Relaxed surfaces of GaO (P63/mmc)

Miller indices refer to the conventional cell with roughly a = 3.1 Å, c = 12.6 Å. A slab's termination, or an adsorbate's site, needn't be the most stable one. Unless it was free, the lattice is the bulk crystal's, which may come from another functional.

A (0001) slab (4 Ga and 4 O atoms), relaxed in r2SCAN+rVV10:
8
Lattice="3.1137 0 0 -1.5568 2.6965 0 0 0 24.1202" pbc="T T F"
O 0 1.798 7.101
Ga 1.557 0.899 7.789
Ga 1.557 0.899 10.263
O 0 1.798 10.933
O 1.557 0.899 13.187
Ga 0 1.798 13.857
Ga 0 1.798 16.332
O 1.557 0.899 17.019

A (0001) slab (8 Ga and 8 O atoms), relaxed in r2SCAN+rVV10 with the first 8 atoms held:
16
Lattice="3.1137 0 0 -1.5568 2.6965 0 0 0 36.6705" pbc="T T F"
O 1.557 0.899 13.245
Ga 0 1.798 13.952
Ga 0 1.798 16.443
O 1.557 0.899 17.15
O 0 1.798 19.52
Ga 1.557 0.899 20.227
Ga 1.557 0.899 22.718
O 0 1.798 23.425
O 0 1.798 7.15
Ga 1.557 0.899 7.837
Ga 1.557 0.899 10.312
O 0 1.798 10.983
O 1.557 0.899 25.687
Ga 0 1.798 26.358
Ga 0 1.798 28.833
O 1.557 0.899 29.521
